Relaxed structures: NaMgHBr2

Hydrostatic pressure was applied to NaMgHBr2. The atoms and the lattice relaxed at each pressure.

NaMgHBr2 (Pmmm), at 0.5 GPa, relaxed in PBEsol (VASP):
{"group": "Pmmm", "cell": {"a": 3.692, "b": 3.741, "c": 7.409}, "sites": [["Br", "2s", 0.5, 0, 0.2671], ["H", "1e", 0, 0.5, 0], ["Mg", "1f", 0.5, 0.5, 0], ["Na", "1g", 0, 0.5, 0.5]]}

NaMgHBr2 (Pmmm), at 1 GPa, relaxed in PBEsol (VASP):
{"group": "Pmmm", "cell": {"a": 3.675, "b": 3.72, "c": 7.378}, "sites": [["Br", "2s", 0.5, 0, 0.2676], ["H", "1e", 0, 0.5, 0], ["Mg", "1f", 0.5, 0.5, 0], ["Na", "1g", 0, 0.5, 0.5]]}

NaMgHBr2 (Pmmm), at 1.5 GPa, relaxed in PBEsol (VASP):
{"group": "Pmmm", "cell": {"a": 3.66, "b": 3.701, "c": 7.349}, "sites": [["Br", "2s", 0.5, 0, 0.2681], ["H", "1e", 0, 0.5, 0], ["Mg", "1f", 0.5, 0.5, 0], ["Na", "1g", 0, 0.5, 0.5]]}

NaMgHBr2 (Pmmm), at 2 GPa, relaxed in PBEsol (VASP):
{"group": "Pmmm", "cell": {"a": 3.645, "b": 3.683, "c": 7.322}, "sites": [["Br", "2s", 0.5, 0, 0.2685], ["H", "1e", 0, 0.5, 0], ["Mg", "1f", 0.5, 0.5, 0], ["Na", "1g", 0, 0.5, 0.5]]}
